Relaxed surfaces of AlGaRh2 (P4/mmm)

Miller indices refer to the conventional cell with roughly a = 4.2 Å, c = 3.0 Å. A slab's termination, or an adsorbate's site, needn't be the most stable one. Unless it was free, the lattice is the bulk crystal's, which may come from another functional.

A (100) slab (2 Al, 2 Ga and 4 Rh atoms), relaxed in RPBE with the first 4 atoms held:
8
Lattice="3.0418 0 0 0 4.2903 0 0 0 20.7754" pbc="T T F"
Al 0 0 5.836
Rh 1.521 2.145 6.004
Rh 1.521 0 8.065
Ga 0 2.145 8.065
Al 0 0 10.212
Rh 1.521 2.145 10.154
Rh 1.521 0 12.241
Ga 0 2.145 12.478

A (100) slab with H added as an adsorbate (8 Al, 8 Ga, 1 H and 16 Rh atoms), relaxed in RPBE with the first 16 atoms held:
33
Lattice="6.0836 4.2903 0 -6.0836 4.2903 0 0 0 20.7754" pbc="T T F"
Ga -3.042 2.145 5.776
Ga 0 2.145 5.776
Ga 3.042 2.145 5.776
Ga 0 6.435 5.776
Rh -4.563 4.29 6.015
Rh -1.521 4.29 6.015
Rh 1.521 4.29 6.015
Rh 4.563 4.29 6.015
Al 0 0 8.065
Rh -1.521 2.145 8.065
Rh 1.521 2.145 8.065
Al -3.042 4.29 8.065
Al 0 4.29 8.065
Al 3.042 4.29 8.065
Rh -1.521 6.435 8.065
Rh 1.521 6.435 8.065
Ga -0.011 2.146 10.197
Ga 3.042 2.15 10.19
Rh -4.56 4.284 10.168
Rh -1.524 4.284 10.168
Rh 1.516 4.296 10.164
Rh 4.568 4.296 10.164
Ga 0.011 6.436 10.197
Ga 3.042 6.43 10.192
Rh 1.497 2.139 12.237
Rh -1.497 6.43 12.237
Rh -1.569 2.126 12.297
Rh 1.569 6.417 12.297
Al 3.042 4.242 12.391
Al -3.042 4.341 12.393
Al -0.007 4.284 12.443
Al 0.007 8.574 12.443
H -3.042 2.534 13.324

A (100) slab with H added as an adsorbate (8 Al, 8 Ga, 1 H and 16 Rh atoms), relaxed in RPBE with the first 16 atoms held:
33
Lattice="6.0836 4.2903 0 -6.0836 4.2903 0 0 0 20.7754" pbc="T T F"
Ga -3.042 2.145 5.776
Ga 0 2.145 5.776
Ga 3.042 2.145 5.776
Ga 0 6.435 5.776
Rh -4.563 4.29 6.015
Rh -1.521 4.29 6.015
Rh 1.521 4.29 6.015
Rh 4.563 4.29 6.015
Al 0 0 8.065
Rh -1.521 2.145 8.065
Rh 1.521 2.145 8.065
Al -3.042 4.29 8.065
Al 0 4.29 8.065
Al 3.042 4.29 8.065
Rh -1.521 6.435 8.065
Rh 1.521 6.435 8.065
Ga -3.034 2.144 10.199
Ga 0.006 2.15 10.192
Ga 3.036 2.15 10.192
Rh -4.563 4.28 10.158
Rh -1.524 4.283 10.168
Rh 1.521 4.324 10.168
Rh 4.566 4.283 10.168
Ga -0.008 6.434 10.199
Rh -1.504 2.129 12.249
Rh 1.521 2.128 12.226
Rh -1.538 6.419 12.249
Rh 1.521 6.412 12.309
Al -3.063 4.265 12.418
Al 0.009 4.283 12.428
Al 3.033 4.283 12.428
Al 0.021 8.555 12.418
H 1.521 7.048 13.797

A (100) slab with S added as an adsorbate (8 Al, 8 Ga, 16 Rh and 1 S atoms), relaxed in RPBE with the first 16 atoms held:
33
Lattice="6.0836 4.2903 0 -6.0836 4.2903 0 0 0 20.7754" pbc="T T F"
Ga -3.042 2.145 5.776
Ga 0 2.145 5.776
Ga 3.042 2.145 5.776
Ga 0 6.435 5.776
Rh -4.563 4.29 6.015
Rh -1.521 4.29 6.015
Rh 1.521 4.29 6.015
Rh 4.563 4.29 6.015
Al 0 0 8.065
Rh -1.521 2.145 8.065
Rh 1.521 2.145 8.065
Al -3.042 4.29 8.065
Al 0 4.29 8.065
Al 3.042 4.29 8.065
Rh -1.521 6.435 8.065
Rh 1.521 6.435 8.065
Rh -1.539 4.285 10.147
Rh 1.539 4.285 10.147
Ga -3.029 2.157 10.186
Ga 0 2.162 10.217
Ga 3.029 2.157 10.186
Rh -4.584 4.319 10.201
Rh 4.584 4.319 10.201
Ga 0 6.437 10.186
Rh -1.571 6.435 12.22
Rh 1.571 6.435 12.22
Rh -1.48 2.283 12.329
Rh 1.48 2.283 12.329
Al -3.074 4.325 12.425
Al 3.074 4.325 12.425
Al 0 4.406 12.357
Al 0 8.422 12.509
S 0 1.486 14.066

A (100) slab with S added as an adsorbate (8 Al, 8 Ga, 16 Rh and 1 S atoms), relaxed in RPBE with the first 16 atoms held:
33
Lattice="6.0836 4.2903 0 -6.0836 4.2903 0 0 0 20.7754" pbc="T T F"
Ga -3.042 2.145 5.776
Ga 0 2.145 5.776
Ga 3.042 2.145 5.776
Ga 0 6.435 5.776
Rh -4.563 4.29 6.015
Rh -1.521 4.29 6.015
Rh 1.521 4.29 6.015
Rh 4.563 4.29 6.015
Al 0 0 8.065
Rh -1.521 2.145 8.065
Rh 1.521 2.145 8.065
Al -3.042 4.29 8.065
Al 0 4.29 8.065
Al 3.042 4.29 8.065
Rh -1.521 6.435 8.065
Rh 1.521 6.435 8.065
Ga -3.049 2.15 10.189
Ga 0.011 2.137 10.189
Ga 3.031 2.137 10.189
Rh -4.563 4.284 10.172
Rh -1.52 4.291 10.16
Rh 1.521 4.294 10.211
Rh 4.562 4.291 10.16
Ga 0.008 6.44 10.189
Rh -1.521 2.15 12.211
Rh -1.521 6.44 12.211
Rh 1.521 2.181 12.274
Rh 1.521 6.419 12.285
Al -2.952 4.31 12.377
Al 0.014 4.298 12.412
Al 3.027 4.298 12.412
Al 5.993 4.31 12.377
S -4.563 4.072 14.027

A (111) slab (4 Al, 4 Ga and 8 Rh atoms), relaxed in RPBE:
16
Lattice="5.2592 0 0 1.7593 4.9562 0 0 0 20.784" pbc="T T F"
Ga 1.754 1.238 6.994
Al 5.242 3.702 7.175
Rh 4.372 1.232 7.264
Rh 2.624 3.708 7.264
Al 3.492 2.466 9.294
Ga 7.014 4.953 9.308
Rh 6.132 2.466 9.364
Rh 4.375 4.954 9.364
Rh 4.368 1.235 11.42
Rh 2.625 3.703 11.42
Al 1.748 1.234 11.49
Ga 5.245 3.704 11.476
Rh 6.127 2.468 13.52
Rh 4.376 4.949 13.52
Al 7.017 4.955 13.609
Ga 3.487 2.462 13.79

A (111) slab with H added as an adsorbate (8 Al, 8 Ga, 1 H and 16 Rh atoms), relaxed in RPBE with the first 16 atoms held:
33
Lattice="-3.4999 4.9562 0 -7.0185 -4.9562 0 0 0 20.784" pbc="T T F"
Ga -5.265 -3.718 5.744
Ga -3.505 1.238 5.744
Al -7.035 -1.254 5.925
Al -1.776 -1.254 5.925
Rh -4.395 -1.248 6.014
Rh -6.146 1.232 6.014
Rh -0.887 1.232 6.014
Rh -2.635 3.708 6.014
Al -3.526 -2.49 8.044
Al -1.767 2.466 8.044
Rh -6.146 -2.491 8.114
Rh -7.903 -0.003 8.114
Ga -5.264 -0.003 8.058
Rh -2.644 -0.003 8.114
Ga -0.005 -0.003 8.058
Rh -4.387 2.466 8.114
Al -5.268 -3.72 10.236
Rh -4.405 -1.256 10.17
Ga -1.776 -1.254 10.225
Rh -6.157 1.225 10.17
Al -3.509 1.236 10.233
Rh -0.881 1.242 10.17
Rh -2.625 3.71 10.17
Ga -7.035 -1.254 10.259
Rh -6.099 -2.526 12.322
Rh -2.643 0.012 12.264
Al -0.051 -0.036 12.347
Rh -7.92 0.054 12.322
Rh -4.373 2.462 12.264
Al -5.266 -0.005 12.385
Ga -3.473 -2.452 12.534
Ga -1.756 2.474 12.578
H -5.655 -3.993 13.362

A (111) slab with H added as an adsorbate (8 Al, 8 Ga, 1 H and 16 Rh atoms), relaxed in RPBE with the first 16 atoms held:
33
Lattice="-3.4999 4.9562 0 -7.0185 -4.9562 0 0 0 20.784" pbc="T T F"
Ga -5.265 -3.718 5.744
Ga -3.505 1.238 5.744
Al -7.035 -1.254 5.925
Al -1.776 -1.254 5.925
Rh -4.395 -1.248 6.014
Rh -6.146 1.232 6.014
Rh -0.887 1.232 6.014
Rh -2.635 3.708 6.014
Al -3.526 -2.49 8.044
Al -1.767 2.466 8.044
Rh -6.146 -2.491 8.114
Rh -7.903 -0.003 8.114
Ga -5.264 -0.003 8.058
Rh -2.644 -0.003 8.114
Ga -0.005 -0.003 8.058
Rh -4.387 2.466 8.114
Rh -7.882 -3.703 10.16
Rh -4.418 -1.268 10.16
Ga -7.041 -1.24 10.241
Ga -1.777 -1.245 10.229
Rh -6.148 1.234 10.178
Al -3.506 1.231 10.244
Rh -2.636 3.705 10.18
Al -8.76 1.221 10.254
Rh -6.156 -2.485 12.348
Rh -7.906 0.002 12.288
Rh -2.644 -0.004 12.251
Rh -4.392 2.469 12.276
Al -5.251 -0.019 12.391
Al -0.019 0.021 12.384
Ga -3.542 -2.464 12.551
Ga -1.766 2.446 12.566
H -6.057 -2.558 13.95

A (111) slab with H added as an adsorbate (8 Al, 8 Ga, 1 H and 16 Rh atoms), relaxed in RPBE with the first 16 atoms held:
33
Lattice="-3.4999 4.9562 0 -7.0185 -4.9562 0 0 0 20.784" pbc="T T F"
Ga -5.265 -3.718 5.744
Ga -3.505 1.238 5.744
Al -7.035 -1.254 5.925
Al -1.776 -1.254 5.925
Rh -4.395 -1.248 6.014
Rh -6.146 1.232 6.014
Rh -0.887 1.232 6.014
Rh -2.635 3.708 6.014
Al -3.526 -2.49 8.044
Al -1.767 2.466 8.044
Rh -6.146 -2.491 8.114
Rh -7.903 -0.003 8.114
Ga -5.264 -0.003 8.058
Rh -2.644 -0.003 8.114
Ga -0.005 -0.003 8.058
Rh -4.387 2.466 8.114
Al -5.272 -3.723 10.238
Ga -7.042 -1.247 10.23
Rh -4.393 -1.242 10.177
Rh -6.144 1.244 10.162
Al -3.501 1.22 10.242
Rh -0.89 1.24 10.176
Rh -2.665 3.693 10.17
Ga -5.272 3.699 10.253
Rh -6.134 -2.471 12.272
Rh -7.9 0.01 12.254
Rh -2.625 -0.017 12.284
Rh -4.305 2.411 12.328
Al -10.511 -0.004 12.381
Al -5.287 0.027 12.394
Ga -7.014 2.463 12.54
Ga -8.748 -2.468 12.557
H -4.6 1.544 13.701

A (111) slab with S added as an adsorbate (8 Al, 8 Ga, 16 Rh and 1 S atoms), relaxed in RPBE with the first 16 atoms held:
33
Lattice="-3.4999 4.9562 0 -7.0185 -4.9562 0 0 0 20.784" pbc="T T F"
Ga -5.265 -3.718 5.744
Ga -3.505 1.238 5.744
Al -7.035 -1.254 5.925
Al -1.776 -1.254 5.925
Rh -4.395 -1.248 6.014
Rh -6.146 1.232 6.014
Rh -0.887 1.232 6.014
Rh -2.635 3.708 6.014
Al -3.526 -2.49 8.044
Al -1.767 2.466 8.044
Rh -6.146 -2.491 8.114
Rh -7.903 -0.003 8.114
Ga -5.264 -0.003 8.058
Rh -2.644 -0.003 8.114
Ga -0.005 -0.003 8.058
Rh -4.387 2.466 8.114
Rh -7.872 -3.713 10.204
Rh -9.632 -1.219 10.204
Rh -4.406 -1.248 10.161
Ga -1.77 -1.249 10.218
Rh -6.151 1.221 10.16
Al -3.496 1.245 10.207
Al -5.255 -3.711 10.255
Ga -7.021 -1.244 10.269
Rh -2.652 0.032 12.239
Rh -4.357 2.445 12.237
Rh -6.005 -2.468 12.347
Rh -7.834 0.123 12.346
Al -5.25 0.006 12.375
Ga -8.745 -2.461 12.5
Ga -3.411 -2.408 12.51
Al -0.116 -0.082 12.476
S -5.85 -4.132 14.104

A (111) slab with S added as an adsorbate (8 Al, 8 Ga, 16 Rh and 1 S atoms), relaxed in RPBE with the first 16 atoms held:
33
Lattice="-3.4999 4.9562 0 -7.0185 -4.9562 0 0 0 20.784" pbc="T T F"
Ga -5.265 -3.718 5.744
Ga -3.505 1.238 5.744
Al -7.035 -1.254 5.925
Al -1.776 -1.254 5.925
Rh -4.395 -1.248 6.014
Rh -6.146 1.232 6.014
Rh -0.887 1.232 6.014
Rh -2.635 3.708 6.014
Al -3.526 -2.49 8.044
Al -1.767 2.466 8.044
Rh -6.146 -2.491 8.114
Rh -7.903 -0.003 8.114
Ga -5.264 -0.003 8.058
Rh -2.644 -0.003 8.114
Ga -0.005 -0.003 8.058
Rh -4.387 2.466 8.114
Al -5.269 -3.716 10.234
Ga -7.023 -1.253 10.224
Rh -4.399 -1.258 10.2
Ga -1.777 -1.239 10.22
Rh -6.152 1.234 10.168
Al -3.508 1.227 10.233
Rh -0.877 1.243 10.196
Rh -2.633 3.702 10.181
Rh -7.889 0.004 12.238
Rh -4.429 2.455 12.244
Rh -6.111 -2.465 12.3
Rh -2.69 -0.035 12.282
Al -3.5 4.893 12.341
Al -5.265 -0.01 12.371
Ga -1.874 2.53 12.477
Ga -3.543 -2.486 12.554
S -7.538 -3.551 14.06
